Relaxed structures from a DFT study of interstitial H near the interface of amorphous Hf0.5Zr0.5O2 on amorphous SiO2

They can include metastable forms and reference structures, such as a clean host or a free molecule. Learned potentials proposed many of the starting structures, and made any amorphous part.

A periodic cell (1 H, 20 Hf, 150 O, 35 Si and 20 Zr atoms, charge -2, net moment 1 μB), relaxed in HSE06:
226
Lattice="11 0 0 0 11 0 0 0 24.4819" pbc="T T T"
O 7.081 3.656 0.044
Hf 8.043 7.357 0.145
Si 8.039 2.335 0.181
Zr 3.286 10.716 0.308
O 0.789 8.628 0.487
O 1.226 3.268 0.556
O 7.086 1.181 0.85
Hf 4.315 7.55 0.961
O 9.357 2.758 1.053
Zr 10.606 4.649 1.131
O 6.234 7.965 1.201
O 1.538 0.237 1.296
O 8.719 5.772 1.333
Hf 10.774 10.222 1.268
O 9.05 8.71 1.407
Zr 7.321 10.098 1.514
O 3.959 0.827 1.923
O 3.473 9.261 1.919
O 9.122 0.144 2.035
Zr 2.23 2.1 2.115
O 0.619 5.881 2.287
O 4.16 3.281 2.441
O 3.352 6.674 2.485
Hf 5.655 1.905 2.737
O 7.385 2.936 2.808
O 0.261 1.694 3.043
Hf 7.802 4.924 3.02
O 0.236 9.131 2.994
O 5.887 10.816 2.956
Hf 9.287 1.945 3.138
O 9.779 4.156 3.157
Hf 1.624 7.616 3.324
O 7.53 9.117 3.295
O 1.787 3.642 3.427
O 5.829 5.423 3.404
Zr 3.786 4.933 3.609
Zr 9.374 8.35 3.582
Zr 3.731 10.449 3.587
O 2.54 1.008 3.975
O 8.215 6.617 4.15
O 8.202 0.663 4.381
Zr 0.312 5.013 4.364
O 10.923 7.104 4.446
O 2.758 8.777 4.527
O 2.142 5.994 4.65
O 5.305 1.737 4.655
Zr 6.797 10.077 4.919
Hf 1.108 2.038 5.035
O 7.486 4.28 5.051
O 9.958 2.458 5.208
O 4.78 10.126 5.236
O 3.903 3.945 5.37
Zr 6.453 6.165 5.375
O 9.09 9.227 5.395
O 4.444 6.346 5.545
O 6.249 8.142 5.57
O 0.272 0.245 5.662
O 1.261 3.91 5.853
O 10.119 5.239 6.008
Zr 9.204 0.529 6.144
Hf 4.179 8.366 6.214
Zr 9.631 7.289 6.317
Hf 4.466 2.264 6.412
Zr 8.741 3.856 6.538
O 2.456 1.679 6.642
Hf 2.728 5.188 6.634
O 7.313 10.774 6.759
O 7.875 5.959 6.866
O 8.337 1.984 7.2
O 0.413 8.086 7.162
Zr 0.865 10.083 7.158
O 2.829 9.735 7.303
O 3.103 7.043 7.472
O 4.887 0.622 7.581
O 5.937 2.983 7.642
O 9.899 10.51 7.791
O 3.437 3.726 7.985
H 8.656 7.834 7.968
O 5.078 8.756 7.985
O 1.214 5.524 8.085
O 0.093 2.942 8.216
Zr 6.773 1.051 8.306
O 5.702 5.836 8.337
Zr 1.881 2.212 8.569
O 8.818 4.232 8.594
O 1.105 0.323 8.734
Hf 1.622 7.43 8.836
Hf 7.814 6.119 8.889
Hf 3.984 10.362 8.973
Zr 10.83 4.589 9.325
Hf 5.122 4.099 9.353
Hf 4.896 7.399 9.465
O 3.416 1.312 9.605
O 9.75 6.354 9.589
O 8.433 1.134 9.706
O 3.142 8.541 9.686
O 0.371 8.898 9.682
O 6.042 10.479 9.661
Zr 10.177 10.767 9.772
O 6.912 7.604 9.93
O 5.986 2.255 10.125
O 3.758 5.833 10.063
O 6.919 4.665 10.251
O 1.443 3.577 10.424
Hf 8.007 2.962 10.606
O 1.116 6.319 10.59
O 9.073 9.3 10.761
O 9.878 3.669 11.011
Zr 10.395 7.65 11.039
Zr 7.058 9.392 11.021
O 10.945 0.927 11.114
O 4.02 3.681 11.135
O 5.095 8.37 11.415
O 3.87 10.623 11.388
Hf 4.244 1.704 11.465
Hf 2.583 5.1 11.532
Hf 0.321 2.619 11.96
O 9.007 6.655 12.156
Si 4.169 9.353 12.318
O 7.308 10.881 12.268
O 2.414 1.892 12.463
O 7.882 2.429 12.482
O 0.359 7.924 12.732
O 5.459 1.605 13.009
Si 7.017 1.215 13.114
O 0.99 4.363 13.088
O 3.455 5.925 13.136
O 7.252 8.239 13.129
O 2.925 8.723 13.142
Si 8.393 7.123 13.529
O 5.179 9.78 13.551
O 0.325 1.908 13.849
Si 1.849 1.43 13.932
O 1.928 10.86 14.139
Si 0.045 7.639 14.27
Si 6.139 8.704 14.254
O 9.607 4.164 14.396
O 7.705 5.939 14.39
Si 0.202 4.581 14.516
Si 4.304 6.073 14.477
O 5.332 7.344 14.536
O 9.454 7.887 14.502
Si 2.3 9.362 14.499
O 7.457 0.939 14.659
O 5.058 4.649 14.723
O 0.362 6.157 14.786
O 2.776 2.146 15.027
O 0.998 8.637 15.102
Si 8.389 4.776 15.281
O 7.014 9.414 15.423
O 3.386 9.355 15.699
Si 7.648 10.879 15.833
O 7.201 3.821 15.87
O 0.689 3.897 15.902
O 3.464 6.311 15.868
Si 5.587 3.933 16.075
O 4.923 2.485 16.393
O 9.193 10.927 16.357
Si 3.379 2.021 16.507
O 9.136 5.41 16.563
O 0.294 1.463 16.949
O 3.105 0.55 17.089
O 6.826 0.305 17.154
Si 0.878 2.978 17.201
Si 3.362 9.975 17.18
O 5.065 4.842 17.334
Si 4.207 6.226 17.305
Si 9.999 0.683 17.545
O 2.476 2.958 17.477
O 5.324 7.368 17.553
O 4.775 9.85 17.871
Si 8.931 5.722 18.114
O 2.375 9.112 18.123
O 9.145 1.835 18.333
O 7.619 6.566 18.336
Si 6.186 10.395 18.301
O 3.109 6.507 18.46
O 0.146 3.5 18.557
O 10.193 6.57 18.623
Si 6.443 7.546 18.702
O 7.029 9.056 18.655
O 10.386 10.608 18.695
O 8.71 4.357 18.937
Si 9.692 3.114 19.175
Si 2.605 7.891 19.169
O 6.013 0.29 19.61
O 1.216 7.589 19.855
Si 10.673 7.241 19.998
O 5.898 7.137 20.17
Si 9.927 10.225 20.204
O 3.634 8.36 20.339
O 9.89 8.62 20.324
O 8.457 10.787 20.541
Si 7.047 0.514 20.809
O 9.707 2.846 20.78
O 7.233 2.098 20.927
O 10.449 6.177 21.196
Si 4.729 7.541 21.217
O 10.973 10.898 21.241
Si 8.4 2.846 21.75
O 3.971 6.249 21.823
O 7.859 4.317 22.105
O 6.359 10.944 22.133
O 5.415 8.492 22.345
Si 0.469 0.294 22.724
O 1.04 1.827 22.719
O 1.05 7.494 22.658
O 5.252 4.201 22.761
Si 10.671 6.582 22.757
O 2.655 4.057 22.893
Si 3.923 5.104 22.995
O 1.753 10.231 23.047
O 8.599 2.039 23.145
Si 6.124 9.723 23.133
Si 6.737 4.612 23.249
O 9.443 7.458 23.259
O 6.808 6.147 23.633
Si 1.622 8.628 23.618
Si 2.002 2.771 23.654
O 10.827 5.332 23.765
O 7.489 9.334 23.907
O 10.439 10.954 23.883
O 3.192 8.545 23.995
O 3.104 1.758 24.271
O 3.972 5.873 24.403
O 5.218 10.266 24.36

A periodic cell (20 Hf, 150 O, 35 Si and 20 Zr atoms), relaxed in r2SCAN:
225
Lattice="11 0 0 0 11 0 0 0 24.4819" pbc="T T T"
O 7.063 3.686 0.09
Hf 8.033 7.347 0.137
Si 8.031 2.369 0.195
Zr 3.28 10.733 0.262
O 0.774 8.64 0.457
O 1.209 3.284 0.559
O 7.064 1.237 0.916
Hf 4.327 7.576 0.942
O 9.341 2.794 1.09
Zr 10.624 4.667 1.158
O 1.556 0.242 1.311
O 6.249 7.983 1.254
Hf 10.795 10.238 1.25
O 8.707 5.795 1.41
O 9.061 8.702 1.409
Zr 7.311 10.092 1.5
O 3.974 0.846 1.891
O 3.392 9.232 1.927
O 9.129 0.161 2.002
Zr 2.249 2.131 2.09
O 0.603 5.954 2.347
O 4.224 3.308 2.454
O 3.414 6.687 2.505
Hf 5.697 1.915 2.691
O 5.865 10.797 2.925
O 0.289 1.677 3.046
O 7.419 2.955 2.956
O 0.251 9.093 2.974
Hf 9.321 1.918 3.127
Hf 7.855 4.939 3.103
O 9.819 4.158 3.234
Hf 1.688 7.64 3.317
O 7.609 9.183 3.341
O 1.79 3.665 3.422
O 5.917 5.434 3.531
Zr 9.386 8.268 3.482
Zr 3.883 4.96 3.637
Zr 3.71 10.459 3.554
O 2.6 1.064 3.978
O 8.298 6.626 4.192
O 8.273 0.613 4.395
Zr 0.358 5.04 4.405
O 5.429 1.699 4.649
O 10.943 7.139 4.566
O 2.748 8.788 4.575
O 2.199 6.025 4.675
Zr 6.715 10.169 4.881
Hf 1.166 2.044 5.04
O 10.034 2.393 5.225
O 7.601 4.4 5.343
O 4.713 10.212 5.252
O 3.929 3.913 5.377
O 6.184 8.225 5.437
O 9.308 9.041 5.413
Zr 6.55 6.26 5.525
O 4.518 6.326 5.644
O 0.362 0.208 5.685
O 1.298 3.923 5.869
Zr 9.288 0.368 6.131
O 10.153 5.318 6.127
Hf 4.185 8.401 6.216
Hf 4.515 2.213 6.36
Zr 9.874 7.327 6.449
O 2.5 1.683 6.647
Zr 8.972 3.658 6.572
Hf 2.802 5.212 6.652
O 7.369 10.645 6.746
O 7.96 6.693 7.063
O 8.445 1.826 7.224
Zr 0.982 10.077 7.204
O 0.572 8.041 7.271
O 2.931 9.808 7.303
O 3.174 7.068 7.531
O 4.956 0.597 7.562
O 6.001 2.908 7.619
O 9.928 10.315 7.804
O 3.484 3.736 7.992
O 5.149 8.745 7.968
O 0.045 2.997 8.096
O 1.289 5.5 8.086
Zr 6.843 0.965 8.292
O 5.699 5.754 8.357
O 8.779 4.242 8.517
Zr 1.876 2.27 8.564
O 1.077 0.384 8.734
Hf 7.73 6.024 9.004
Hf 1.751 7.351 9.005
Hf 4.06 10.415 8.998
O 9.734 6.554 9.18
Hf 5.177 3.933 9.267
Zr 10.806 4.634 9.25
Hf 4.874 7.419 9.432
O 3.44 1.361 9.572
O 8.483 1.097 9.731
O 3.182 8.663 9.673
O 6.093 10.457 9.655
O 0.453 8.872 9.751
Zr 10.211 10.748 9.793
O 6.923 7.601 9.896
O 6.015 2.188 10.124
O 3.43 6.099 10.053
O 6.924 4.585 10.275
O 1.412 3.546 10.364
O 0.902 6.174 10.586
Hf 8.008 2.877 10.671
O 9.061 9.288 10.737
O 9.845 3.711 10.951
O 4.031 3.753 11.021
Zr 10.345 7.618 10.974
O 10.946 0.936 11.138
Zr 7.059 9.383 11.079
O 5.083 8.363 11.374
O 3.923 10.668 11.371
Hf 4.206 1.746 11.484
Hf 2.537 5.088 11.539
Hf 0.281 2.656 11.952
O 8.878 6.608 11.987
Si 4.165 9.359 12.287
O 7.31 10.906 12.28
O 2.401 1.973 12.437
O 7.9 2.425 12.548
O 0.34 7.816 12.65
O 5.444 1.646 12.997
O 0.983 4.38 13.069
O 3.44 5.908 13.113
O 7.219 8.213 13.099
O 2.894 8.734 13.069
Si 6.994 1.218 13.161
Si 8.34 7.046 13.423
O 5.181 9.763 13.521
O 0.312 1.917 13.826
Si 1.848 1.471 13.918
O 2.001 10.901 14.069
Si 0.034 7.608 14.209
O 7.66 5.867 14.29
Si 6.121 8.681 14.259
O 9.616 4.182 14.357
O 9.427 7.793 14.376
Si 2.281 9.38 14.439
Si 0.211 4.59 14.526
Si 4.28 6.046 14.475
O 5.31 7.322 14.525
O 7.391 0.931 14.701
O 5.036 4.619 14.704
O 0.41 6.166 14.797
O 2.769 2.208 14.999
O 0.925 8.704 14.982
Si 8.37 4.759 15.245
O 7.002 9.393 15.42
O 3.352 9.302 15.649
O 7.193 3.798 15.844
O 0.675 3.884 15.903
O 3.43 6.285 15.856
Si 7.63 10.858 15.863
Si 5.576 3.91 16.065
O 9.188 10.912 16.338
O 4.919 2.455 16.382
Si 3.365 2.013 16.485
O 9.106 5.435 16.513
O 0.279 1.447 16.947
O 3.053 0.519 16.989
Si 3.336 9.948 17.129
O 6.838 0.29 17.198
Si 0.866 2.962 17.209
O 5.052 4.829 17.317
Si 4.169 6.203 17.303
Si 9.981 0.664 17.545
O 2.468 2.935 17.476
O 5.269 7.367 17.557
O 4.754 9.866 17.816
Si 8.9 5.719 18.079
O 2.358 9.084 18.081
O 9.125 1.815 18.34
O 7.579 6.556 18.292
Si 6.151 10.384 18.324
O 3.064 6.474 18.457
O 0.128 3.491 18.56
O 10.16 6.562 18.61
Si 6.406 7.525 18.698
O 6.984 9.04 18.681
O 10.345 10.574 18.691
O 8.68 4.346 18.893
Si 2.576 7.876 19.15
Si 9.665 3.109 19.166
O 5.953 0.265 19.644
O 1.181 7.608 19.848
Si 10.641 7.232 19.988
O 5.878 7.099 20.173
Si 9.879 10.206 20.203
O 3.619 8.357 20.313
O 9.841 8.599 20.343
O 8.412 10.78 20.554
Si 7.004 0.515 20.825
O 9.67 2.862 20.782
O 7.193 2.103 20.944
O 10.436 6.159 21.193
Si 4.708 7.542 21.203
O 10.928 10.895 21.235
Si 8.367 2.856 21.753
O 3.94 6.267 21.839
O 7.825 4.327 22.134
O 6.334 10.973 22.181
O 5.401 8.496 22.339
O 1.052 7.483 22.645
Si 0.437 0.308 22.704
O 1 1.847 22.711
Si 10.668 6.575 22.746
O 5.212 4.205 22.802
O 2.608 4.091 22.892
Si 3.886 5.125 23.005
O 1.736 10.252 23.03
Si 6.118 9.714 23.137
O 8.576 2.055 23.166
Si 6.7 4.62 23.274
O 9.437 7.445 23.269
Si 1.967 2.792 23.632
Si 1.617 8.637 23.589
O 6.765 6.16 23.667
O 10.82 5.343 23.795
O 7.496 9.317 23.903
O 10.427 10.978 23.891
O 3.192 8.572 23.971
O 3.081 1.783 24.253
O 3.934 5.894 24.422
O 5.242 10.223 24.422

A periodic cell (40 Hf, 300 O, 70 Si and 40 Zr atoms), relaxed in HSE06:
450
Lattice="11 11 0 -11 11 0 0 0 24.4819" pbc="T T T"
O -3.951 14.713 0.083
O 7.049 14.713 0.083
Hf -2.977 7.371 0.154
Si -2.998 13.398 0.207
Si 8.002 13.398 0.207
Hf -2.977 18.371 0.154
Zr -7.701 10.771 0.269
Zr 3.299 10.771 0.269
O 0.759 8.715 0.485
O 0.759 19.715 0.485
O 1.194 3.295 0.572
O 1.194 14.295 0.572
Hf -6.684 7.602 0.937
Hf 4.316 7.602 0.937
O -3.962 12.283 0.948
O 7.038 12.283 0.948
O -1.692 2.825 1.105
O -1.692 13.825 1.105
Zr -0.389 4.67 1.173
O -4.769 8.009 1.227
O 6.231 8.009 1.227
Zr -0.389 15.67 1.173
Hf -0.203 10.323 1.299
O -9.407 11.264 1.31
O 1.593 11.264 1.31
Hf -0.203 21.323 1.299
O -1.96 8.753 1.397
O -1.96 19.753 1.397
O -2.3 5.886 1.529
Zr -3.717 10.12 1.497
Zr 7.283 10.12 1.497
O -2.3 16.886 1.529
O -7.567 9.284 1.921
O 3.433 9.284 1.921
O -7.023 11.896 1.912
O 3.977 11.896 1.912
O -1.933 11.172 1.993
O 9.067 11.172 1.993
Zr -8.779 13.123 2.101
Zr 2.221 13.123 2.101
O 0.644 5.907 2.327
O 0.644 16.906 2.327
O 3.427 6.711 2.512
O -6.793 14.378 2.539
O 4.206 14.378 2.539
O 3.427 17.711 2.512
Hf -5.329 12.961 2.741
Hf 5.671 12.961 2.741
O 0.217 1.56 3.006
O 0.22 9.103 2.968
O -5.142 10.82 2.951
O 5.858 10.82 2.951
O 0.217 12.56 3.006
O -3.609 14.021 3.006
O 7.39 14.021 3.006
O 0.22 20.103 2.968
Hf -1.727 1.921 3.124
Hf -1.727 12.921 3.124
O -1.182 4.158 3.245
Hf -3.112 4.99 3.231
O -1.182 15.158 3.245
Hf -3.112 15.99 3.231
Hf 1.662 7.643 3.305
O -3.447 9.146 3.308
O 7.553 9.146 3.308
Hf 1.662 18.643 3.305
O 1.635 3.552 3.45
Zr -1.651 8.278 3.425
O 1.635 14.552 3.45
Zr -1.651 19.278 3.425
Zr -7.276 10.478 3.549
Zr 3.724 10.478 3.549
Zr 3.977 5.054 3.703
O -5.039 5.503 3.654
Zr 3.977 16.054 3.703
O -5.039 16.503 3.654
O -8.444 12.035 3.965
O 2.556 12.035 3.965
Zr 0.382 5.016 4.382
O -2.653 6.667 4.353
O -2.78 11.61 4.382
O 8.22 11.611 4.382
Zr 0.382 16.016 4.382
O -2.653 17.667 4.353
O -0.062 7.131 4.471
O -8.254 8.787 4.545
O 2.746 8.787 4.545
O -0.062 18.131 4.471
O 2.199 6.01 4.659
O -5.646 12.705 4.674
O 5.354 12.705 4.674
O 2.199 17.009 4.659
Zr -4.292 10.114 4.877
Zr 6.708 10.114 4.877
Hf 1.132 2.022 5.022
Hf 1.132 13.022 5.022
O -0.995 2.374 5.219
O -6.288 10.172 5.245
O 4.712 10.172 5.245
O -0.995 13.374 5.219
O -1.724 9.085 5.329
O -1.724 20.085 5.329
O 3.894 3.906 5.383
O -3.366 4.433 5.443
O 3.894 14.906 5.383
O -3.366 15.433 5.443
O -4.827 8.184 5.497
O 6.173 8.184 5.497
O 4.49 6.312 5.64
O 4.49 17.312 5.64
Zr -4.46 6.238 5.718
O -10.699 11.202 5.682
O 0.301 11.202 5.682
Zr -4.46 17.238 5.718
O 1.275 3.906 5.871
O 1.275 14.906 5.871
O -0.826 5.324 6.078
Zr -1.775 11.389 6.115
Zr 9.225 11.389 6.115
O -0.826 16.323 6.078
Hf -6.853 8.385 6.201
Hf 4.147 8.384 6.201
Zr -1.168 7.33 6.288
Zr -1.168 18.33 6.288
Hf -6.534 13.215 6.399
Hf 4.466 13.215 6.399
Zr -1.954 3.657 6.609
Hf 2.768 5.175 6.647
Zr -1.954 14.657 6.609
Hf 2.768 16.175 6.647
O -3.675 10.676 6.723
O 7.325 10.676 6.723
O -8.556 12.655 6.655
O 2.445 12.655 6.655
O -2.947 6.763 7.119
O -2.947 17.763 7.119
O 0.485 8.061 7.191
Zr 0.889 10.108 7.209
O -2.603 12.854 7.212
O 8.397 12.854 7.212
O 0.485 19.061 7.191
Zr 0.889 21.108 7.209
O -8.174 9.719 7.379
O 2.827 9.719 7.379
O 3.167 7.03 7.519
O 3.166 18.03 7.519
O -6.098 11.569 7.586
O 4.902 11.569 7.586
O -5.066 13.896 7.65
O 5.934 13.896 7.65
O -1.136 10.337 7.782
O 9.864 10.337 7.782
O 3.45 3.699 7.992
O -5.894 8.742 7.957
O 5.106 8.742 7.957
O 3.45 14.699 7.992
O 0.049 3.038 8.108
O 1.266 5.52 8.086
O 0.049 14.039 8.108
O 1.266 16.52 8.086
O -5.172 5.764 8.185
O -5.172 16.764 8.185
Zr -4.217 11.988 8.286
Zr 6.783 11.988 8.286
O -2.181 4.257 8.534
O -2.181 15.257 8.534
Zr 1.859 2.244 8.567
Zr 1.858 13.244 8.567
O -10.035 11.425 8.715
O 0.965 11.425 8.715
Hf 1.676 7.422 8.863
Hf 1.676 18.422 8.863
Hf -3.205 6.029 9.024
Hf -6.958 10.34 9.01
Hf 4.042 10.34 9.01
Hf -3.205 17.029 9.024
Zr -0.158 4.633 9.304
O -1.209 6.497 9.34
Hf -5.872 15.011 9.316
Hf 5.128 15.011 9.316
Zr -0.158 15.633 9.304
O -1.209 17.497 9.34
Hf -6.088 7.367 9.405
Hf 4.912 7.367 9.405
O -7.634 12.275 9.579
O 3.366 12.275 9.579
O -7.805 8.502 9.711
O 3.195 8.502 9.711
O 0.431 8.921 9.679
O -4.914 10.447 9.656
O 6.086 10.447 9.656
O -2.56 12.115 9.707
O 8.44 12.114 9.707
O 0.431 19.921 9.679
Zr -0.856 10.782 9.773
Zr 10.144 10.782 9.773
O -4.061 7.598 9.877
O 6.939 7.598 9.877
O 3.814 5.784 10.011
O 3.814 16.784 10.011
O -5.02 13.207 10.119
O 5.98 13.207 10.119
O -4.096 4.611 10.261
O -4.096 15.611 10.261
O 1.415 3.555 10.374
O 1.415 14.555 10.374
O 1.1 6.275 10.562
O 1.1 17.275 10.562
O -1.926 9.275 10.725
O 9.074 9.275 10.725
Hf -3.013 13.888 10.657
Hf 7.987 13.888 10.657
O -1.15 3.682 10.963
Zr -0.58 7.665 10.996
O -1.15 14.682 10.963
Zr -0.58 18.665 10.996
O -0.11 0.926 11.133
Zr -3.935 9.366 11.063
Zr 7.065 9.366 11.063
O -0.11 11.926 11.133
O -6.992 14.635 11.087
O 4.008 14.635 11.087
O -7.096 10.577 11.342
O 3.904 10.577 11.342
O -5.882 8.319 11.363
O 5.118 8.319 11.363
Hf 2.612 5.069 11.519
Hf -6.793 12.662 11.47
Hf 4.207 12.662 11.47
Hf 2.612 16.069 11.519
Hf 0.295 2.625 11.963
O -2.026 6.633 12.006
Hf 0.295 13.625 11.963
O -2.026 17.633 12.006
Si -6.814 9.296 12.28
Si 4.186 9.296 12.28
O -3.652 10.881 12.251
O 7.348 10.881 12.251
O -8.612 12.881 12.431
O 2.388 12.881 12.431
O -3.131 13.415 12.522
O 7.869 13.415 12.522
O 0.373 7.86 12.679
O 0.373 18.86 12.679
O -5.554 12.558 12.983
O 5.446 12.558 12.983
O 1.012 4.345 13.069
O 3.484 5.896 13.095
O -3.731 8.2 13.082
O 7.269 8.2 13.082
O -8.064 8.695 13.107
O 2.936 8.695 13.107
Si -3.995 12.181 13.137
Si 7.005 12.182 13.137
O 1.012 15.345 13.069
O 3.484 16.896 13.095
Si -2.6 7.051 13.43
Si -2.6 18.052 13.43
O -5.779 9.728 13.486
O 5.221 9.728 13.486
O 0.318 1.894 13.832
O 0.318 12.894 13.832
Si -9.157 12.417 13.92
Si 1.843 12.417 13.92
O -9.04 10.846 14.082
O 1.96 10.846 14.082
Si 0.068 7.597 14.231
Si -4.834 8.661 14.234
Si 6.165 8.661 14.234
Si 0.068 18.597 14.231
O -3.287 5.864 14.274
O -3.287 16.864 14.274
O -1.362 4.161 14.383
O -1.534 7.797 14.403
O -1.362 15.161 14.383
O -1.534 18.797 14.403
Si 0.235 4.56 14.522
Si 4.32 6.039 14.46
O -5.644 7.305 14.501
O 5.356 7.305 14.501
Si -8.688 9.348 14.467
Si 2.312 9.348 14.467
Si 0.235 15.56 14.522
Si 4.32 17.039 14.46
O -3.564 11.903 14.668
O 7.436 11.903 14.668
O -5.938 15.612 14.695
O 5.062 15.612 14.695
O 0.427 6.136 14.771
O 0.427 17.137 14.771
O 0.985 8.642 15.037
O -8.225 13.144 14.997
O 2.775 13.144 14.997
O 0.985 19.642 15.037
Si -2.605 4.763 15.253
Si -2.605 15.763 15.253
O -3.963 9.376 15.394
O 7.037 9.376 15.394
O -7.608 9.325 15.667
O 3.392 9.325 15.667
O -3.79 3.808 15.843
O 3.477 6.295 15.839
Si -3.355 10.844 15.845
Si 7.645 10.844 15.845
O -3.79 14.808 15.843
O 3.477 17.295 15.839
O 0.696 3.871 15.907
O 0.696 14.871 15.907
Si -5.406 14.909 16.059
Si 5.594 14.909 16.059
O -1.815 10.904 16.369
O 9.185 10.904 16.369
O -6.074 13.46 16.366
O 4.926 13.46 16.366
O -1.896 5.459 16.524
Si -7.62 13.001 16.484
Si 3.38 13.001 16.484
O -1.896 16.459 16.524
O 0.284 1.439 16.95
O -7.905 11.52 17.03
O 3.095 11.52 17.03
O 0.284 12.439 16.95
O -4.202 11.27 17.144
O 6.798 11.27 17.144
Si 0.879 2.948 17.212
Si -7.65 9.947 17.156
Si 3.35 9.947 17.156
Si 0.879 13.948 17.212
Si 4.208 6.209 17.289
O -5.934 15.823 17.308
O 5.066 15.823 17.308
Si 4.208 17.209 17.289
O 2.48 2.924 17.467
O -5.674 7.349 17.544
O 5.326 7.349 17.544
O 2.48 13.924 17.467
Si -1.007 11.66 17.56
Si 9.993 11.66 17.56
O -6.252 9.83 17.876
O 4.748 9.83 17.876
Si -2.079 5.719 18.096
O -8.65 9.083 18.082
O 2.35 9.083 18.082
Si -2.079 16.719 18.096
Si -4.839 10.378 18.306
Si 6.161 10.378 18.306
O 3.104 6.494 18.437
O -3.387 6.554 18.36
O -1.86 12.807 18.355
O 9.14 12.807 18.355
O 3.104 17.494 18.437
O -3.388 17.554 18.36
O 0.149 3.469 18.569
O -0.817 6.549 18.636
O 0.149 14.469 18.569
O -0.817 17.549 18.636
Si -4.566 7.535 18.705
Si 6.434 7.535 18.705
O -3.986 9.047 18.655
O 7.014 9.047 18.655
O -0.623 10.585 18.71
O 10.377 10.585 18.71
O -2.293 4.333 18.883
O -2.293 15.333 18.883
Si 2.591 7.876 19.145
Si 2.591 18.876 19.145
Si -1.317 3.101 19.177
Si -1.316 14.101 19.177
O -5.004 11.283 19.609
O 5.996 11.283 19.609
O 1.213 7.567 19.854
O 1.213 18.567 19.854
Si -0.331 7.227 20.007
Si -0.331 18.227 20.007
O -5.115 7.146 20.179
O 5.885 7.146 20.179
Si -1.093 10.213 20.217
Si 9.907 10.213 20.217
O -7.381 8.37 20.312
O 3.619 8.37 20.312
O -1.106 8.609 20.35
O -1.106 19.609 20.35
O -2.568 10.768 20.555
O 8.432 10.768 20.555
O -1.329 2.869 20.794
Si -3.972 11.509 20.808
Si 7.028 11.509 20.808
O -1.329 13.869 20.794
O -3.79 13.092 20.946
O 7.21 13.092 20.946
O -0.548 6.179 21.228
Si -6.295 7.561 21.203
Si 4.705 7.561 21.203
O -0.548 17.179 21.228
O -0.07 10.915 21.265
O -0.07 21.915 21.265
Si -2.635 2.86 21.761
O 3.941 6.279 21.823
Si -2.635 13.86 21.761
O 3.941 17.279 21.823
O -3.187 4.329 22.121
O -4.667 10.954 22.142
O 6.333 10.954 22.142
O -3.187 15.329 22.121
O -5.62 8.502 22.36
O 5.38 8.502 22.36
O 1.019 1.879 22.711
O 1.036 7.524 22.694
Si -10.551 11.345 22.723
Si 0.449 11.345 22.723
O 1.019 12.879 22.711
O 1.036 18.523 22.694
Si -0.343 6.612 22.778
O -5.791 15.233 22.794
O 5.209 15.233 22.794
Si -0.343 17.612 22.778
O 2.608 4.119 22.912
O 2.608 15.119 22.912
Si 3.886 5.151 22.999
O -9.258 10.291 23.047
O 1.742 10.291 23.047
Si 3.886 16.151 22.999
Si -4.887 9.726 23.13
Si 6.113 9.726 23.13
O -2.443 13.075 23.183
O 8.557 13.074 23.183
Si -4.302 4.638 23.264
O -1.58 7.477 23.279
Si -4.302 15.638 23.264
O -1.58 18.477 23.279
Si 1.97 2.82 23.649
Si 1.598 8.689 23.621
Si 1.97 13.82 23.649
Si 1.598 19.689 23.621
O -4.21 6.169 23.666
O -4.21 17.169 23.666
O -0.218 5.384 23.837
O -0.218 16.384 23.837
O -3.519 9.339 23.91
O 7.481 9.339 23.91
O -0.547 11.043 23.926
O 10.453 11.043 23.926
O -7.826 8.617 23.997
O 3.174 8.617 23.997
O -7.92 12.816 24.277
O 3.08 12.816 24.277
O 3.939 5.932 24.405
O -5.755 10.275 24.401
O 5.245 10.275 24.401
O 3.939 16.932 24.405
